Relaxed structures from a DFT study of CO adsorbed on amorphous Si2N2O with 1.7 NH2, 3.4 OH and 3.4 NH per nm²

They can include metastable forms and reference structures, such as a clean host or a free molecule. Learned potentials proposed many of the starting structures, and made any amorphous part.

A slab (CH24N38O19Si35), relaxed in r2SCAN+rVV10 with the first 43 atoms held:
117
Lattice="10.922 0 0 0.0679 10.7905 0 0 0 29" pbc="T T F"
H 0.708 9.594 5
H 10.115 7.177 5.79
N 0.896 10.101 5.853
H 7.609 5.787 5.981
H 4.85 7.588 6.139
H 3.106 3.447 6.18
H 0.412 4.178 6.151
H 6.426 8.573 6.28
H 3.903 5.499 6.486
H 7.761 3.693 6.649
O 9.733 1.228 6.785
H 4.053 0.94 6.923
N 7.094 8.241 6.956
Si 10.594 10.637 6.956
N 2.712 3.195 7.079
Si 4.576 6.609 7.206
Si 7.427 6.565 7.23
Si 10.137 7.73 7.165
N 9.49 9.339 7.226
N 7.232 0.273 7.261
Si 1.631 9.395 7.302
H 3.095 9.39 7.338
N 7.762 3.068 7.436
Si 1.142 3.917 7.402
H 6.286 0.528 7.525
Si 8.35 1.5 7.583
N 0.922 7.84 7.628
Si 3.59 1.934 7.909
Si 7.85 9.495 7.861
N 6.018 6.035 8.082
N 8.939 6.819 8.06
N 0.775 10.541 8.269
N 3.588 7.161 8.469
O 0.424 2.97 8.571
N 1.164 5.246 8.554
Si 1.85 6.815 8.665
O 4.874 2.335 8.835
O 2.588 1.441 9.069
Si 8.107 3.356 9.133
N 8.503 1.684 9.304
N 9.365 4.446 9.44
Si 9.002 6.091 9.548
Si 0.161 4.258 9.594
Si 1.459 0.44 9.607
N 7.652 9.656 9.613
Si 6.162 5.466 9.729
N 6.686 3.828 9.954
Si 3.834 7.177 10.188
Si 7.765 0.535 10.253
Si 5.568 2.564 10.29
O 10.337 6.606 10.29
N 2.103 7.256 10.347
O 2.451 10.035 10.269
N 7.522 6.31 10.388
O 4.795 5.89 10.498
N 0.434 1.041 10.886
N 6.264 1.104 10.961
O 4.39 8.376 11.14
Si 1.806 8.781 11.066
N 0.135 9.108 11.07
O 4.603 3.358 11.306
N 0.423 4.018 11.321
Si 7.957 9.213 11.328
Si 10.423 7.641 11.549
N 8.799 10.73 11.534
Si 10.466 10.614 11.678
Si 0.836 2.416 11.868
Si 7.998 6.415 12.031
N 8.825 7.915 11.973
N 2.453 2.231 12.334
N 6.636 9.34 12.432
Si 5.926 0.187 12.454
Si 3.684 3.373 12.609
Si 10.746 5.072 12.703
N 8.983 5.153 12.748
N 0.364 6.741 12.7
N 2.309 8.682 12.718
Si 3.986 8.981 12.658
N 4.312 10.69 12.759
O 3.178 4.821 13.108
O 10.905 2.147 13.264
N 6.875 6.454 13.297
O 10.726 10.468 13.304
Si 3.246 1.131 13.424
O 6.613 1.038 13.678
Si 6.446 8.103 13.72
Si 1.372 7.675 13.773
N 4.364 2.428 13.897
O 6.737 3.764 13.935
N 4.773 8.213 13.948
Si 7.724 5.058 13.985
Si 0.331 0.874 14.231
N 0.601 4.574 14.153
Si 6.016 2.37 14.4
H 4.24 7.478 14.408
N 2.014 0.676 14.524
H 0.33 3.682 14.535
Si 2.24 5.014 14.462
H 10.782 9.097 14.511
N 2.346 6.68 14.781
O 0.491 8.473 14.896
O 7.332 8.522 15.03
H 2.282 10.749 15.212
H 3.342 3.382 15.442
H 7.782 7.788 15.464
N 8.334 5.274 15.558
H 9.309 5.533 15.638
H 9.541 0.885 15.652
O 10.5 0.963 15.659
O 2.812 4.149 15.715
H 2.208 6.923 15.756
N 6.325 2.173 16.062
H 8.087 4.601 16.268
H 6.242 1.246 16.453
H 6.002 2.872 16.715
C 5.357 5.415 16.788
O 4.989 6.479 16.805

A slab (CH24N38O19Si35), relaxed in r2SCAN+rVV10 with the first 43 atoms held:
117
Lattice="10.922 0 0 0.0679 10.7905 0 0 0 29" pbc="T T F"
H 0.708 9.594 5
H 10.115 7.177 5.79
N 0.896 10.101 5.853
H 7.609 5.787 5.981
H 4.85 7.588 6.139
H 3.106 3.447 6.18
H 0.412 4.178 6.151
H 6.426 8.573 6.28
H 3.903 5.499 6.486
H 7.761 3.693 6.649
O 9.733 1.228 6.785
H 4.053 0.94 6.923
N 7.094 8.241 6.956
Si 10.594 10.637 6.956
N 2.712 3.195 7.079
Si 4.576 6.609 7.206
Si 7.427 6.565 7.23
Si 10.137 7.73 7.165
N 9.49 9.339 7.226
N 7.232 0.273 7.261
Si 1.631 9.395 7.302
H 3.095 9.39 7.338
N 7.762 3.068 7.436
Si 1.142 3.917 7.402
H 6.286 0.528 7.525
Si 8.35 1.5 7.583
N 0.922 7.84 7.628
Si 3.59 1.934 7.909
Si 7.85 9.495 7.861
N 6.018 6.035 8.082
N 8.939 6.819 8.06
N 0.775 10.541 8.269
N 3.588 7.161 8.469
O 0.424 2.97 8.571
N 1.164 5.246 8.554
Si 1.85 6.815 8.665
O 4.874 2.335 8.835
O 2.588 1.441 9.069
Si 8.107 3.356 9.133
N 8.503 1.684 9.304
N 9.365 4.446 9.44
Si 9.002 6.091 9.548
Si 0.161 4.258 9.594
Si 1.458 0.439 9.608
N 7.654 9.66 9.61
Si 6.163 5.467 9.73
N 6.687 3.829 9.953
Si 3.832 7.172 10.188
Si 7.768 0.537 10.257
Si 5.567 2.567 10.288
O 10.336 6.609 10.29
N 2.101 7.254 10.347
O 2.45 10.032 10.268
N 7.523 6.309 10.393
O 4.795 5.887 10.497
N 0.434 1.039 10.888
N 6.268 1.112 10.972
O 4.388 8.367 11.142
Si 1.806 8.779 11.067
N 0.135 9.108 11.077
O 4.594 3.362 11.294
N 0.42 4.021 11.321
Si 7.959 9.207 11.316
N 8.797 10.726 11.537
Si 10.425 7.639 11.554
Si 10.466 10.613 11.684
Si 0.832 2.421 11.866
Si 8.008 6.412 12.037
N 8.825 7.915 11.973
N 2.45 2.233 12.332
Si 5.915 0.174 12.443
N 6.625 9.33 12.403
Si 3.686 3.371 12.603
Si 10.743 5.071 12.715
N 0.363 6.74 12.706
N 2.308 8.675 12.719
Si 3.983 8.972 12.657
N 4.303 10.681 12.744
N 8.982 5.151 12.758
O 3.196 4.82 13.11
O 10.899 2.148 13.259
N 6.879 6.456 13.304
O 10.714 10.472 13.315
Si 3.244 1.125 13.409
O 6.595 0.971 13.717
Si 6.446 8.099 13.699
O 6.787 3.701 13.832
Si 1.375 7.669 13.779
N 4.378 2.412 13.875
Si 7.698 5.047 13.987
N 4.777 8.216 13.953
N 0.624 4.563 14.143
Si 0.333 0.883 14.227
Si 6.029 2.36 14.371
H 4.248 7.479 14.417
N 2.016 0.666 14.512
Si 2.253 5.01 14.462
H 10.785 9.085 14.526
H 0.323 3.706 14.578
N 2.358 6.678 14.781
O 0.514 8.481 14.906
O 7.393 8.486 14.98
H 7.428 9.425 15.181
H 2.276 10.711 15.173
H 3.357 3.382 15.459
N 8.129 5.193 15.61
O 10.514 1 15.662
H 9.555 1.071 15.654
O 2.821 4.149 15.719
H 2.215 6.915 15.757
H 8.701 5.966 15.915
N 6.353 2.262 16.044
H 8.252 4.372 16.182
H 6.081 1.422 16.534
H 6.118 3.071 16.606
O 5.016 6.477 16.847
C 5.322 5.399 16.97

A slab (CH24N38O19Si35), relaxed in r2SCAN+rVV10 with the first 43 atoms held:
117
Lattice="10.922 0 0 0.0679 10.7905 0 0 0 29" pbc="T T F"
H 0.708 9.594 5
H 10.115 7.177 5.79
N 0.896 10.101 5.853
H 7.609 5.787 5.981
H 4.85 7.588 6.139
H 3.106 3.447 6.18
H 0.412 4.178 6.151
H 6.426 8.573 6.28
H 3.903 5.499 6.486
H 7.761 3.693 6.649
O 9.733 1.228 6.785
H 4.053 0.94 6.923
N 7.094 8.241 6.956
Si 10.594 10.637 6.956
N 2.712 3.195 7.079
Si 4.576 6.609 7.206
Si 7.427 6.565 7.23
Si 10.137 7.73 7.165
N 9.49 9.339 7.226
N 7.232 0.273 7.261
Si 1.631 9.395 7.302
H 3.095 9.39 7.338
N 7.762 3.068 7.436
Si 1.142 3.917 7.402
H 6.286 0.528 7.525
Si 8.35 1.5 7.583
N 0.922 7.84 7.628
Si 3.59 1.934 7.909
Si 7.85 9.495 7.861
N 6.018 6.035 8.082
N 8.939 6.819 8.06
N 0.775 10.541 8.269
N 3.588 7.161 8.469
O 0.424 2.97 8.571
N 1.164 5.246 8.554
Si 1.85 6.815 8.665
O 4.874 2.335 8.835
O 2.588 1.441 9.069
Si 8.107 3.356 9.133
N 8.503 1.684 9.304
N 9.365 4.446 9.44
Si 9.002 6.091 9.548
Si 0.161 4.258 9.594
Si 1.458 0.44 9.608
N 7.651 9.657 9.613
Si 6.162 5.466 9.729
N 6.686 3.828 9.954
Si 3.834 7.178 10.188
Si 7.764 0.537 10.254
Si 5.567 2.565 10.29
O 10.337 6.606 10.29
N 2.103 7.257 10.347
O 2.45 10.036 10.271
N 7.522 6.309 10.388
O 4.796 5.893 10.499
N 0.431 1.041 10.883
N 6.264 1.107 10.966
O 4.388 8.377 11.143
Si 1.805 8.781 11.067
N 0.134 9.108 11.069
O 4.6 3.361 11.303
N 0.421 4.019 11.321
Si 7.958 9.214 11.326
N 8.798 10.731 11.535
Si 10.424 7.641 11.55
Si 10.465 10.614 11.677
Si 0.831 2.416 11.867
Si 8.001 6.415 12.029
N 8.825 7.916 11.973
N 2.45 2.229 12.326
N 6.636 9.343 12.43
Si 5.924 0.189 12.458
Si 3.677 3.374 12.602
Si 10.747 5.072 12.707
N 0.364 6.741 12.701
N 2.307 8.682 12.719
Si 3.983 8.982 12.66
N 8.983 5.154 12.753
N 4.311 10.69 12.767
O 3.175 4.823 13.102
O 10.895 2.147 13.258
N 6.873 6.455 13.291
O 10.726 10.467 13.303
Si 3.239 1.132 13.426
O 6.609 1.035 13.69
Si 6.448 8.102 13.709
Si 1.371 7.675 13.776
N 4.358 2.43 13.892
O 6.728 3.762 13.911
N 4.774 8.203 13.945
Si 7.713 5.057 13.981
Si 0.325 0.877 14.229
N 0.606 4.573 14.154
Si 6.006 2.376 14.391
H 4.245 7.45 14.382
N 2.004 0.694 14.525
H 0.33 3.686 14.544
Si 2.246 5.014 14.464
H 10.781 9.096 14.515
N 2.35 6.682 14.782
O 0.487 8.468 14.899
O 7.338 8.538 15.012
H 2.234 0.02 15.247
H 3.328 3.37 15.435
H 7.726 7.804 15.5
H 9.53 0.861 15.639
N 8.287 5.259 15.568
O 10.486 0.964 15.654
O 2.823 4.152 15.714
H 9.245 5.562 15.68
H 2.201 6.919 15.757
N 6.307 2.201 16.061
H 8.059 4.554 16.254
H 6.319 1.268 16.444
C 4.305 9.937 16.434
H 5.9 2.845 16.723
O 5.15 9.596 17.095

A slab (CH24N38O19Si35), relaxed in r2SCAN+rVV10 with the first 43 atoms held:
117
Lattice="10.922 0 0 0.0679 10.7905 0 0 0 29" pbc="T T F"
H 0.708 9.594 5
H 10.115 7.177 5.79
N 0.896 10.101 5.853
H 7.609 5.787 5.981
H 4.85 7.588 6.139
H 3.106 3.447 6.18
H 0.412 4.178 6.151
H 6.426 8.573 6.28
H 3.903 5.499 6.486
H 7.761 3.693 6.649
O 9.733 1.228 6.785
H 4.053 0.94 6.923
N 7.094 8.241 6.956
Si 10.594 10.637 6.956
N 2.712 3.195 7.079
Si 4.576 6.609 7.206
Si 7.427 6.565 7.23
Si 10.137 7.73 7.165
N 9.49 9.339 7.226
N 7.232 0.273 7.261
Si 1.631 9.395 7.302
H 3.095 9.39 7.338
N 7.762 3.068 7.436
Si 1.142 3.917 7.402
H 6.286 0.528 7.525
Si 8.35 1.5 7.583
N 0.922 7.84 7.628
Si 3.59 1.934 7.909
Si 7.85 9.495 7.861
N 6.018 6.035 8.082
N 8.939 6.819 8.06
N 0.775 10.541 8.269
N 3.588 7.161 8.469
O 0.424 2.97 8.571
N 1.164 5.246 8.554
Si 1.85 6.815 8.665
O 4.874 2.335 8.835
O 2.588 1.441 9.069
Si 8.107 3.356 9.133
N 8.503 1.684 9.304
N 9.365 4.446 9.44
Si 9.002 6.091 9.548
Si 0.161 4.258 9.594
Si 1.459 0.439 9.606
N 7.649 9.659 9.613
Si 6.161 5.466 9.729
N 6.686 3.829 9.954
Si 3.833 7.177 10.189
Si 7.762 0.538 10.254
Si 5.567 2.565 10.29
O 10.336 6.599 10.297
N 2.101 7.253 10.348
O 2.451 10.034 10.267
N 7.523 6.31 10.386
O 4.796 5.892 10.498
N 0.432 1.041 10.882
N 6.264 1.108 10.967
O 4.383 8.377 11.141
Si 1.804 8.781 11.063
N 0.132 9.107 11.055
O 4.597 3.361 11.3
N 0.418 4.015 11.325
Si 7.954 9.218 11.328
Si 10.421 7.645 11.548
N 8.798 10.734 11.533
Si 10.465 10.611 11.671
Si 0.835 2.409 11.869
Si 7.997 6.428 12.027
N 8.824 7.922 11.969
N 2.452 2.229 12.337
N 6.636 9.346 12.432
Si 5.922 0.19 12.461
Si 3.686 3.368 12.607
Si 10.744 5.08 12.697
N 0.354 6.748 12.709
N 2.297 8.685 12.717
Si 3.975 8.98 12.661
N 8.978 5.161 12.76
N 4.309 10.687 12.762
O 3.179 4.817 13.102
O 10.91 2.134 13.27
N 6.855 6.471 13.276
O 10.733 10.455 13.292
Si 3.247 1.129 13.429
O 6.603 1.031 13.693
Si 6.433 8.122 13.721
Si 1.363 7.684 13.781
N 4.37 2.425 13.892
O 6.763 3.751 13.913
N 4.756 8.2 13.945
Si 7.683 5.086 13.968
Si 0.331 0.85 14.232
N 0.599 4.565 14.151
Si 6.021 2.375 14.406
H 0.411 3.604 14.405
H 4.242 7.433 14.37
N 2.016 0.67 14.527
Si 2.25 5.013 14.459
H 10.73 9.052 14.571
N 2.333 6.676 14.775
O 0.501 8.478 14.919
O 7.329 8.578 15.006
H 2.289 10.75 15.221
H 3.376 3.405 15.464
H 10.18 5.158 15.586
H 9.539 0.857 15.659
O 10.498 0.932 15.657
O 2.796 4.143 15.711
H 7.324 7.932 15.728
C 8.157 5.523 15.755
H 2.258 6.929 15.753
N 6.334 2.247 16.065
N 9.413 5.416 16.205
O 7.228 5.987 16.433
H 6.151 1.39 16.563
H 6.263 3.052 16.669
H 9.627 5.767 17.129
